Relaxed structures from a DFT study of TiSi2 (Fddd); C54 structure, axes b < a < c, in tension along [101]

They can include metastable forms, forms that only their symmetry keeps from distorting, and reference structures, such as a clean host or a free molecule. Many lattices were held, and may come from another functional.

The crystal (TiSi2), relaxed in r2SCAN with its tensile strain held at 1% and its other strains free:
{"group": "C2/c", "cell": {"a": 8.262, "b": 4.777, "c": 5.899, "beta": 133.64}, "sites": [["Si", "8f", 0.1627, 0.376, 0.2504], ["Ti", "4e", 0, 0.1238, 0.75]]}

The crystal (TiSi2), relaxed in r2SCAN with its tensile strain held at 2.5% and its other strains free:
{"group": "C2/c", "cell": {"a": 8.305, "b": 4.77, "c": 5.865, "beta": 133.06}, "sites": [["Si", "8f", 0.1628, 0.3774, 0.2511], ["Ti", "4e", 0, 0.1222, 0.75]]}

The crystal (TiSi2), relaxed in r2SCAN with its tensile strain held at 5% and its other strains free:
{"group": "C2/c", "cell": {"a": 8.382, "b": 4.758, "c": 5.815, "beta": 132.14}, "sites": [["Si", "8f", 0.1629, 0.3793, 0.2524], ["Ti", "4e", 0, 0.1196, 0.75]]}

The crystal (TiSi2), relaxed in r2SCAN with its tensile strain held at 7.5% and its other strains free:
{"group": "C2/c", "cell": {"a": 8.461, "b": 4.748, "c": 5.772, "beta": 131.22}, "sites": [["Si", "8f", 0.163, 0.3808, 0.2537], ["Ti", "4e", 0, 0.1177, 0.75]]}

The crystal (TiSi2), relaxed in r2SCAN with its tensile strain held at 10% and its other strains free:
{"group": "C2/c", "cell": {"a": 8.541, "b": 4.735, "c": 5.734, "beta": 130.32}, "sites": [["Si", "8f", 0.1632, 0.3819, 0.2552], ["Ti", "4e", 0, 0.1162, 0.75]]}

The crystal (TiSi2), relaxed in r2SCAN with its tensile strain held at 12.5% and its other strains free:
{"group": "C2/c", "cell": {"a": 8.599, "b": 4.715, "c": 5.693, "beta": 129.26}, "sites": [["Si", "8f", 0.1643, 0.3824, 0.2583], ["Ti", "4e", 0, 0.115, 0.75]]}

The crystal (TiSi2), relaxed in r2SCAN with its tensile strain held at 17.5% and its other strains free:
{"group": "C2/c", "cell": {"a": 8.633, "b": 4.645, "c": 5.621, "beta": 126.48}, "sites": [["Si", "8f", 0.1743, 0.3812, 0.2683], ["Ti", "4e", 0, 0.1199, 0.75]]}

The crystal (TiSi2), relaxed in r2SCAN with its tensile strain held at 16.88% and its other strains free:
{"group": "C2/c", "cell": {"a": 8.633, "b": 4.657, "c": 5.63, "beta": 126.86}, "sites": [["Si", "8f", 0.1723, 0.3813, 0.2668], ["Ti", "4e", 0, 0.1183, 0.75]]}

The crystal (TiSi2), relaxed in r2SCAN with its tensile strain held at 16.25% and its other strains free:
{"group": "C2/c", "cell": {"a": 8.631, "b": 4.669, "c": 5.641, "beta": 127.23}, "sites": [["Si", "8f", 0.1704, 0.3814, 0.2655], ["Ti", "4e", 0, 0.1173, 0.75]]}

The crystal (TiSi2), relaxed in r2SCAN with its tensile strain held at 15.66% and its other strains free:
{"group": "C2/c", "cell": {"a": 8.623, "b": 4.677, "c": 5.649, "beta": 127.53}, "sites": [["Si", "8f", 0.1692, 0.3815, 0.2645], ["Ti", "4e", 0, 0.1168, 0.75]]}

The crystal (TiSi2), relaxed in r2SCAN with its tensile strain held at 15% and its other strains free:
{"group": "C2/c", "cell": {"a": 8.615, "b": 4.686, "c": 5.658, "beta": 127.87}, "sites": [["Si", "8f", 0.168, 0.3817, 0.2633], ["Ti", "4e", 0, 0.1163, 0.75]]}

The crystal (TiSi2), relaxed in PBEsol with its tensile strain held at 1% and its other strains free:
{"group": "C2/c", "cell": {"a": 8.21, "b": 4.759, "c": 5.875, "beta": 133.51}, "sites": [["Si", "8f", 0.1639, 0.3761, 0.2504], ["Ti", "4e", 0, 0.1238, 0.75]]}

The crystal (TiSi2), relaxed in PBEsol with its tensile strain held at 2.5% and its other strains free:
{"group": "C2/c", "cell": {"a": 8.25, "b": 4.752, "c": 5.838, "beta": 132.91}, "sites": [["Si", "8f", 0.1641, 0.3777, 0.251], ["Ti", "4e", 0, 0.1221, 0.75]]}

The crystal (TiSi2), relaxed in PBEsol with its tensile strain held at 5% and its other strains free:
{"group": "C2/c", "cell": {"a": 8.324, "b": 4.74, "c": 5.785, "beta": 131.95}, "sites": [["Si", "8f", 0.1642, 0.38, 0.2521], ["Ti", "4e", 0, 0.1195, 0.75]]}

The crystal (TiSi2), relaxed in PBEsol with its tensile strain held at 7.5% and its other strains free:
{"group": "C2/c", "cell": {"a": 8.396, "b": 4.728, "c": 5.736, "beta": 130.98}, "sites": [["Si", "8f", 0.1644, 0.3818, 0.2534], ["Ti", "4e", 0, 0.1173, 0.75]]}

The crystal (TiSi2), relaxed in PBEsol with its tensile strain held at 10% and its other strains free:
{"group": "C2/c", "cell": {"a": 8.469, "b": 4.713, "c": 5.694, "beta": 130.03}, "sites": [["Si", "8f", 0.1648, 0.3832, 0.2549], ["Ti", "4e", 0, 0.1158, 0.75]]}

The crystal (TiSi2), relaxed in PBEsol with its tensile strain held at 12.5% and its other strains free:
{"group": "C2/c", "cell": {"a": 8.519, "b": 4.693, "c": 5.649, "beta": 128.89}, "sites": [["Si", "8f", 0.1661, 0.3842, 0.2579], ["Ti", "4e", 0, 0.1146, 0.75]]}

The crystal (TiSi2), relaxed in PBEsol with its tensile strain held at 15% and its other strains free:
{"group": "C2/c", "cell": {"a": 8.549, "b": 4.667, "c": 5.61, "beta": 127.6}, "sites": [["Si", "8f", 0.1683, 0.3844, 0.2619], ["Ti", "4e", 0, 0.1149, 0.75]]}

The crystal (TiSi2), relaxed in PBEsol with its tensile strain held at 17.5% and its other strains free:
{"group": "C2/c", "cell": {"a": 8.585, "b": 4.635, "c": 5.568, "beta": 126.34}, "sites": [["Si", "8f", 0.1729, 0.3848, 0.2655], ["Ti", "4e", 0, 0.117, 0.75]]}

The crystal (TiSi2), relaxed in PBEsol with its tensile strain held at 20% and its other strains free:
{"group": "C2/c", "cell": {"a": 8.623, "b": 4.591, "c": 5.516, "beta": 125.07}, "sites": [["Si", "8f", 0.1794, 0.3859, 0.2698], ["Ti", "4e", 0, 0.1201, 0.75]]}

The crystal (TiSi2), relaxed in PBEsol with its tensile strain held at 15.85% and its other strains free:
{"group": "C2/c", "cell": {"a": 8.567, "b": 4.657, "c": 5.598, "beta": 127.22}, "sites": [["Si", "8f", 0.1701, 0.3844, 0.2629], ["Ti", "4e", 0, 0.1154, 0.75]]}

The crystal (TiSi2), relaxed in RPBE with its tensile strain held at 1% and its other strains free:
{"group": "C2/c", "cell": {"a": 8.345, "b": 4.829, "c": 5.958, "beta": 133.64}, "sites": [["Si", "8f", 0.1627, 0.376, 0.2504], ["Ti", "4e", 0, 0.1238, 0.75]]}

The crystal (TiSi2), relaxed in RPBE with its tensile strain held at 2.5% and its other strains free:
{"group": "C2/c", "cell": {"a": 8.388, "b": 4.822, "c": 5.923, "beta": 133.05}, "sites": [["Si", "8f", 0.1628, 0.3774, 0.2511], ["Ti", "4e", 0, 0.1222, 0.75]]}

The crystal (TiSi2), relaxed in RPBE with its tensile strain held at 5% and its other strains free:
{"group": "C2/c", "cell": {"a": 8.466, "b": 4.809, "c": 5.871, "beta": 132.12}, "sites": [["Si", "8f", 0.163, 0.3795, 0.2523], ["Ti", "4e", 0, 0.1196, 0.75]]}

The crystal (TiSi2), relaxed in RPBE with its tensile strain held at 7.5% and its other strains free:
{"group": "C2/c", "cell": {"a": 8.547, "b": 4.797, "c": 5.827, "beta": 131.23}, "sites": [["Si", "8f", 0.1632, 0.3809, 0.2537], ["Ti", "4e", 0, 0.1176, 0.75]]}

The crystal (TiSi2), relaxed in RPBE with its tensile strain held at 10% and its other strains free:
{"group": "C2/c", "cell": {"a": 8.618, "b": 4.782, "c": 5.784, "beta": 130.25}, "sites": [["Si", "8f", 0.1637, 0.3821, 0.2556], ["Ti", "4e", 0, 0.116, 0.75]]}

The crystal (TiSi2), relaxed in RPBE with its tensile strain held at 12.5% and its other strains free:
{"group": "C2/c", "cell": {"a": 8.669, "b": 4.761, "c": 5.743, "beta": 129.12}, "sites": [["Si", "8f", 0.1651, 0.3826, 0.2589], ["Ti", "4e", 0, 0.1153, 0.75]]}

The crystal (TiSi2), relaxed in RPBE with its tensile strain held at 17.5% and its other strains free:
{"group": "C2/c", "cell": {"a": 8.72, "b": 4.694, "c": 5.666, "beta": 126.46}, "sites": [["Si", "8f", 0.1741, 0.3821, 0.2676], ["Ti", "4e", 0, 0.1193, 0.75]]}

The crystal (TiSi2), relaxed in RPBE with its tensile strain held at 16.25% and its other strains free:
{"group": "C2/c", "cell": {"a": 8.704, "b": 4.715, "c": 5.688, "beta": 127.11}, "sites": [["Si", "8f", 0.1707, 0.3821, 0.2654], ["Ti", "4e", 0, 0.1178, 0.75]]}

The crystal (TiSi2), relaxed in RPBE with its tensile strain held at 15% and its other strains free:
{"group": "C2/c", "cell": {"a": 8.698, "b": 4.732, "c": 5.706, "beta": 127.83}, "sites": [["Si", "8f", 0.1684, 0.3821, 0.2632], ["Ti", "4e", 0, 0.1164, 0.75]]}
